Relaxed structures from a DFT study of H2O2 adsorbed on Si0.5Ge0.5(100)-(2×1), with one H on each dimer atom

They can include metastable forms and reference structures, such as a clean host or a free molecule. Learned potentials proposed many of the starting structures, and made any amorphous part.

A slab (Ge28H26O2Si28), relaxed in r2SCAN+rVV10 with the first 32 atoms held:
84
Lattice="11.0667 0 0 0 11.0667 0 0 0 28" pbc="T T F"
H 3.598 0.842 5.015
H 9.121 0.841 5.006
H 4.704 1.916 5.021
H 10.257 1.954 5.036
H 0.807 3.582 5.037
H 6.372 3.599 5.017
H 1.93 4.685 5.029
H 7.483 4.721 5.046
H 9.133 6.326 5.044
H 3.584 6.371 5
H 4.724 7.489 5.036
H 10.237 7.505 5.044
H 0.831 9.102 5.049
H 6.342 9.119 5.042
H 1.928 10.234 5.017
H 7.467 10.225 5.018
Ge 2.767 0 5.959
Ge 8.3 0 5.959
Si 0 2.767 5.959
Ge 5.533 2.767 5.959
Ge 2.767 5.533 5.959
Si 8.3 5.533 5.959
Si 0 8.3 5.959
Si 5.533 8.3 5.959
Si 1.383 1.383 7.343
Ge 6.917 1.383 7.343
Si 4.15 4.15 7.343
Ge 9.683 4.15 7.343
Si 1.383 6.917 7.343
Si 6.917 6.917 7.343
Ge 4.15 9.683 7.343
Ge 9.683 9.683 7.343
Si 2.724 2.806 8.674
Si 0.05 5.513 8.703
Ge 5.534 5.533 8.721
Ge 2.753 8.278 8.741
Si 8.258 8.304 8.689
Si 5.55 11.047 8.715
Ge 11.063 0.046 8.761
Ge 8.332 2.74 8.787
Ge 4.12 1.386 9.983
Ge 9.664 6.899 9.986
Si 1.366 4.127 10.134
Si 6.931 4.161 10.06
Si 1.394 9.701 10.054
Si 9.712 1.397 10.231
Ge 4.164 6.92 10.22
Ge 6.911 9.671 10.171
Ge 5.54 2.768 11.367
Si 8.28 5.541 11.356
Ge 11.049 8.327 11.362
Si 2.77 11.056 11.35
Si 0.032 2.765 11.58
Ge 2.732 5.489 11.611
Si 5.54 8.309 11.637
Ge 8.337 11.065 11.647
Si 1.463 1.292 12.815
Si 6.984 6.834 12.839
Si 4.087 9.78 12.832
Ge 4.229 4.076 12.942
Ge 9.624 4.232 12.855
Ge 1.288 6.984 12.918
Si 9.782 9.613 12.917
Ge 6.829 1.442 12.951
Si 4.991 0.459 14.117
Ge 3.258 2.181 14.142
Si 6.066 5.075 14.114
Si 10.533 6.04 14.13
Ge 8.807 7.769 14.104
Ge 2.279 8.867 14.113
Si 0.53 10.581 14.052
Ge 7.775 3.323 14.177
H 5.316 0.037 15.51
O 8.318 0.054 15.47
H 5.712 5.5 15.501
H 10.866 5.656 15.533
H 8.376 8.136 15.543
H 0.238 10.99 15.465
H 2.821 2.523 15.575
H 8.186 2.991 15.616
H 2.669 8.534 15.562
H 8.103 10.193 15.656
H 9.866 0.435 16.471
O 8.928 0.45 16.724

A slab (Ge28H26O2Si28), relaxed in r2SCAN+rVV10 with the first 32 atoms held:
84
Lattice="11.0667 0 0 0 11.0667 0 0 0 28" pbc="T T F"
H 3.598 0.842 5.015
H 9.121 0.841 5.006
H 4.704 1.916 5.021
H 10.257 1.954 5.036
H 0.807 3.582 5.037
H 6.372 3.599 5.017
H 1.93 4.685 5.029
H 7.483 4.721 5.046
H 9.133 6.326 5.044
H 3.584 6.371 5
H 4.724 7.489 5.036
H 10.237 7.505 5.044
H 0.831 9.102 5.049
H 6.342 9.119 5.042
H 1.928 10.234 5.017
H 7.467 10.225 5.018
Ge 2.767 0 5.959
Ge 8.3 0 5.959
Si 0 2.767 5.959
Ge 5.533 2.767 5.959
Ge 2.767 5.533 5.959
Si 8.3 5.533 5.959
Si 0 8.3 5.959
Si 5.533 8.3 5.959
Si 1.383 1.383 7.343
Ge 6.917 1.383 7.343
Si 4.15 4.15 7.343
Ge 9.683 4.15 7.343
Si 1.383 6.917 7.343
Si 6.917 6.917 7.343
Ge 4.15 9.683 7.343
Ge 9.683 9.683 7.343
Si 2.744 2.8 8.675
Si 0.037 5.518 8.703
Ge 5.528 5.539 8.723
Ge 2.753 8.279 8.741
Si 8.265 8.281 8.688
Si 5.542 11.064 8.712
Ge 11.065 0.046 8.759
Ge 8.335 2.738 8.787
Ge 4.147 1.411 10.03
Ge 9.644 6.872 10.03
Si 1.377 4.133 10.095
Si 6.933 4.164 10.054
Si 1.397 9.704 10.055
Ge 6.897 9.658 10.118
Si 9.716 1.396 10.23
Ge 4.156 6.922 10.227
Ge 5.574 2.825 11.433
Si 8.236 5.504 11.418
Ge 11.051 8.323 11.361
Si 2.773 11.064 11.358
Si 0.069 2.78 11.54
Ge 2.712 5.479 11.6
Si 5.539 8.337 11.612
Ge 8.321 11.017 11.585
Si 1.458 1.299 12.81
Si 6.967 6.886 12.843
Si 4.075 9.777 12.839
Ge 6.842 1.375 12.921
Ge 9.681 4.22 12.85
Ge 1.286 6.989 12.922
Si 9.771 9.611 12.895
Ge 4.207 4.111 12.978
Si 0.498 10.603 14.043
Si 4.985 0.453 14.12
Ge 3.252 2.183 14.146
Si 10.523 6.061 14.138
Ge 8.796 7.795 14.122
Ge 2.245 8.893 14.111
Ge 8.498 2.589 14.216
Si 5.506 5.683 14.252
H 9.542 1.558 14.668
O 4.498 6.853 14.825
H 0.167 10.998 15.444
H 5.34 0.043 15.51
H 6.764 4.281 15.539
H 10.861 5.666 15.538
H 2.819 2.503 15.586
H 7.987 3.168 15.553
O 6.166 5.036 15.605
H 8.381 8.169 15.552
H 2.577 8.615 15.585
H 4.079 6.681 15.674
